Relaxed structures: Rh(111) on LiNbO3(11−20) (lithium niobate structure)

The metal film is strained to fit the substrate, and the learned potential PET-MAD placed it. DFT then relaxed the substrate's upper half and the film's two nearest planes, with the rest of the film rigid.

The substrate's slab alone (24 Li, 24 Nb and 72 O atoms), relaxed in r2SCAN+rVV10:
120
Lattice="-8.0101 -5.4546 0 6.4648 -10.9092 0 0 0 28.8444" pbc="T T F"
O 1.832 -9.493 5.5
O -5.148 -4.038 5.5
O 2.347 -4.038 5.5
O -2.666 -11.269 5.589
O 4.829 -11.269 5.589
O -2.151 -5.815 5.589
O -0.867 -13.281 5.725
O -0.352 -7.826 5.725
O 0.164 -2.372 5.725
Li -1.407 -15.897 6.167
Li -4.532 -10.804 6.216
Li 2.962 -10.804 6.216
Li -0.892 -10.443 6.167
Li -4.017 -5.349 6.216
Li -0.377 -4.988 6.167
Nb 0.933 -13.493 6.416
Nb -6.047 -8.039 6.416
Nb 1.448 -8.038 6.416
O 2.875 -12.904 6.51
Nb -2.633 -12.815 6.497
O -4.104 -7.449 6.51
Nb -2.118 -7.36 6.497
O 3.391 -7.449 6.51
Nb -1.603 -1.905 6.497
O 0.64 -11.411 7.259
O -6.34 -5.956 7.259
O 1.155 -5.956 7.259
O -2.426 -14.783 7.388
O -1.911 -9.328 7.388
O -1.396 -3.874 7.388
O 0.531 -14.131 8.112
O -2.132 -12.114 8.132
O 1.046 -8.677 8.112
O -1.617 -6.659 8.132
O 1.561 -3.222 8.112
O -1.102 -1.205 8.132
O -4.396 -10.332 8.302
O 3.099 -10.332 8.302
O -3.88 -4.878 8.302
Nb 1.086 -10.655 8.887
Nb -2.607 -10.237 8.903
Nb 4.888 -10.237 8.903
Nb -5.894 -5.2 8.887
Nb 1.601 -5.2 8.887
Nb -2.092 -4.782 8.903
Li -1.196 -13.591 9.07
Li -0.681 -8.136 9.07
Li -0.166 -2.681 9.07
Li 2.353 -13.7 9.195
Li -4.627 -8.245 9.195
Li 2.868 -8.245 9.195
O -1.138 -15.763 9.645
O -0.623 -10.308 9.645
O -0.107 -4.854 9.645
O -2.762 -8.636 9.888
O 4.733 -8.636 9.888
O -2.247 -3.182 9.888
O 1.632 -12.07 9.973
O -5.348 -6.616 9.973
O 2.147 -6.616 9.973
O -3.054 -11.359 10.612
O 4.44 -11.36 10.611
O -5.63 -9.364 10.586
O 1.865 -9.364 10.585
O -2.537 -5.906 10.614
O -5.114 -3.91 10.585
O -0.854 -13.018 10.935
O -0.339 -7.565 10.934
O 0.176 -2.108 10.935
Li 2.604 -10.98 11.338
Li -4.375 -5.527 11.335
Li 3.122 -5.522 11.342
Li -0.899 -10.848 11.47
Li -7.879 -5.395 11.469
Li -0.386 -5.395 11.47
Nb -2.853 -12.952 11.615
Nb -2.337 -7.496 11.616
Nb -1.822 -2.041 11.614
Nb 0.856 -13.387 11.671
Nb -6.124 -7.933 11.673
Nb 1.371 -7.932 11.671
O 2.854 -13.061 12.231
O -4.127 -7.605 12.231
O 3.369 -7.607 12.231
O -2.38 -14.828 12.392
O 0.815 -11.398 12.44
O -1.866 -9.371 12.394
O -6.164 -5.941 12.44
O 1.327 -5.945 12.439
O -1.353 -3.921 12.393
O -2.181 -12.033 13.13
O -1.664 -6.58 13.133
O -1.149 -1.121 13.127
O 0.396 -14.127 13.304
O 0.91 -8.674 13.303
O 1.423 -3.219 13.303
O -4.349 -10.157 14.027
O 3.15 -10.16 14.034
Nb -2.37 -10.073 14.03
Nb 5.131 -10.072 14.032
O -3.831 -4.698 14.048
Nb -1.849 -4.607 14.034
Nb 1.206 -10.752 14.133
Nb -5.777 -5.297 14.135
Nb 1.717 -5.3 14.134
Li -4.254 -8.06 14.345
Li 3.248 -8.061 14.344
Li -3.736 -2.601 14.345
Li -1.142 -13.116 14.366
Li -0.641 -7.681 14.364
Li -0.118 -2.203 14.375
O -1.123 -16.03 14.809
O -0.611 -10.574 14.801
O -0.094 -5.121 14.809
O -2.901 -13.981 14.938
O -2.389 -8.533 14.946
O -1.856 -3.058 14.937
O 1.602 -12.199 15.056
O -5.381 -6.744 15.054
O 2.123 -6.743 15.056

The substrate's slab alone (24 Li, 24 Nb and 72 O atoms), relaxed in r2SCAN+rVV10:
120
Lattice="-8.0101 -5.4546 0 6.4648 -10.9092 0 0 0 28.8444" pbc="T T F"
O 1.832 -9.493 5.5
O -5.148 -4.038 5.5
O 2.347 -4.038 5.5
O -2.666 -11.269 5.589
O 4.829 -11.269 5.589
O -2.151 -5.815 5.589
O -0.867 -13.281 5.725
O -0.352 -7.826 5.725
O 0.164 -2.372 5.725
Li -1.407 -15.897 6.167
Li -4.532 -10.804 6.216
Li 2.962 -10.804 6.216
Li -0.892 -10.443 6.167
Li -4.017 -5.349 6.216
Li -0.377 -4.988 6.167
Nb 0.933 -13.493 6.416
Nb -6.047 -8.039 6.416
Nb 1.448 -8.038 6.416
O 2.875 -12.904 6.51
Nb -2.633 -12.815 6.497
O -4.104 -7.449 6.51
Nb -2.118 -7.36 6.497
O 3.391 -7.449 6.51
Nb -1.603 -1.905 6.497
O 0.64 -11.411 7.259
O -6.34 -5.956 7.259
O 1.155 -5.956 7.259
O -2.426 -14.783 7.388
O -1.911 -9.328 7.388
O -1.396 -3.874 7.388
O 0.531 -14.131 8.112
O -2.132 -12.114 8.132
O 1.046 -8.677 8.112
O -1.617 -6.659 8.132
O 1.561 -3.222 8.112
O -1.102 -1.205 8.132
O -4.396 -10.332 8.302
O 3.099 -10.332 8.302
O -3.88 -4.878 8.302
Nb 1.086 -10.655 8.887
Nb -2.607 -10.237 8.903
Nb 4.888 -10.237 8.903
Nb -5.894 -5.2 8.887
Nb 1.601 -5.2 8.887
Nb -2.092 -4.782 8.903
Li -1.196 -13.591 9.07
Li -0.681 -8.136 9.07
Li -0.166 -2.681 9.07
Li 2.353 -13.7 9.195
Li -4.627 -8.245 9.195
Li 2.868 -8.245 9.195
O -1.138 -15.763 9.645
O -0.623 -10.308 9.645
O -0.107 -4.854 9.645
O -2.762 -8.636 9.888
O 4.733 -8.636 9.888
O -2.247 -3.182 9.888
O 1.632 -12.07 9.973
O -5.348 -6.616 9.973
O 2.147 -6.616 9.973
O -3.058 -11.361 10.606
O 4.437 -11.361 10.606
O -5.629 -9.364 10.588
O 1.866 -9.364 10.588
O -2.543 -5.906 10.606
O -5.114 -3.909 10.588
O -0.854 -13.017 10.934
O -0.338 -7.563 10.934
O 0.177 -2.108 10.934
Li 2.599 -10.984 11.333
Li -4.381 -5.53 11.333
Li 3.114 -5.53 11.333
Li -0.902 -10.852 11.469
Li -7.882 -5.397 11.469
Li -0.387 -5.397 11.469
Nb -2.855 -12.951 11.612
Nb -2.34 -7.496 11.612
Nb -1.825 -2.042 11.612
Nb 0.855 -13.387 11.676
Nb -6.125 -7.933 11.676
Nb 1.37 -7.933 11.676
O 2.851 -13.062 12.232
O -4.129 -7.608 12.232
O 3.366 -7.608 12.232
O -2.385 -14.83 12.388
O 0.818 -11.396 12.44
O -1.87 -9.375 12.388
O -6.162 -5.942 12.44
O 1.333 -5.942 12.44
O -1.355 -3.921 12.388
O -2.186 -12.028 13.12
O -1.671 -6.573 13.12
O -1.156 -1.119 13.12
O 0.385 -14.126 13.31
O 0.9 -8.671 13.31
O 1.415 -3.216 13.31
O -4.343 -10.14 14.044
Nb -2.364 -10.063 14.03
O 3.152 -10.14 14.044
Nb 5.131 -10.063 14.03
O -3.828 -4.686 14.044
Nb -1.849 -4.609 14.03
Nb 1.203 -10.746 14.135
Nb -5.777 -5.292 14.135
Nb 1.718 -5.292 14.135
Li -4.236 -8.049 14.345
Li 3.259 -8.049 14.345
Li -3.721 -2.595 14.345
Li -1.145 -13.08 14.377
Li -0.63 -7.625 14.377
Li -0.114 -2.171 14.377
O -1.133 -16.066 14.804
O -0.618 -10.611 14.804
O -0.103 -5.156 14.804
O -2.869 -13.972 14.941
O -2.354 -8.517 14.941
O -1.839 -3.063 14.941
O 1.623 -12.188 15.057
O -5.357 -6.733 15.057
O 2.138 -6.733 15.057

The strained film alone (76 Rh atoms), relaxed in r2SCAN+rVV10:
76
Lattice="-8.0101 -5.4546 0 6.4648 -10.9092 0 0 0 28.8444" pbc="T T F"
Rh 0.997 -14.393 17.179
Rh -1.711 -13.819 17.179
Rh 2.764 -12.383 17.179
Rh 0.057 -11.809 17.179
Rh -2.65 -11.235 17.179
Rh 4.532 -10.374 17.179
Rh 1.825 -9.8 17.179
Rh -0.882 -9.225 17.179
Rh -3.589 -8.651 17.179
Rh -6.297 -8.077 17.179
Rh 3.592 -7.79 17.179
Rh 0.885 -7.216 17.179
Rh -1.822 -6.642 17.179
Rh -4.529 -6.068 17.179
Rh -7.236 -5.493 17.179
Rh 2.653 -5.206 17.179
Rh -0.054 -4.632 17.179
Rh -2.761 -4.058 17.179
Rh -0.994 -2.048 17.179
Rh -0.507 -14.85 19.31
Rh 1.261 -12.841 19.31
Rh -1.446 -12.266 19.31
Rh -4.154 -11.692 19.31
Rh 3.028 -10.831 19.31
Rh 0.321 -10.257 19.31
Rh -2.386 -9.683 19.31
Rh -5.093 -9.109 19.31
Rh 4.796 -8.822 19.31
Rh 2.089 -8.247 19.31
Rh -0.618 -7.673 19.31
Rh -3.325 -7.099 19.31
Rh -6.032 -6.525 19.31
Rh 1.149 -5.664 19.31
Rh -1.558 -5.089 19.31
Rh -4.265 -4.515 19.31
Rh 0.21 -3.08 19.31
Rh -2.497 -2.506 19.31
Rh -0.729 -0.496 19.31
Rh -2.016 -15.312 21.425
Rh -0.248 -13.302 21.425
Rh -2.955 -12.728 21.425
Rh 4.226 -11.867 21.425
Rh 1.519 -11.292 21.425
Rh -1.188 -10.718 21.425
Rh -3.895 -10.144 21.425
Rh 3.287 -9.283 21.425
Rh 0.58 -8.709 21.425
Rh -2.127 -8.135 21.425
Rh -4.834 -7.56 21.425
Rh 2.347 -6.699 21.425
Rh -0.36 -6.125 21.425
Rh -3.067 -5.551 21.425
Rh -5.774 -4.977 21.425
Rh 1.408 -4.115 21.425
Rh -1.299 -3.541 21.425
Rh -4.006 -2.967 21.425
Rh 0.469 -1.532 21.425
Rh 0.967 -14.355 23.612
Rh -1.74 -13.78 23.612
Rh 2.735 -12.345 23.612
Rh 0.028 -11.771 23.612
Rh -2.679 -11.197 23.612
Rh 4.502 -10.336 23.612
Rh 1.795 -9.761 23.612
Rh -0.912 -9.187 23.612
Rh -3.619 -8.613 23.612
Rh -6.326 -8.039 23.612
Rh 3.563 -7.752 23.612
Rh 0.856 -7.178 23.612
Rh -1.851 -6.603 23.612
Rh -4.558 -6.029 23.612
Rh -7.265 -5.455 23.612
Rh 2.624 -5.168 23.612
Rh -0.083 -4.594 23.612
Rh -2.791 -4.02 23.612
Rh -1.023 -2.01 23.612
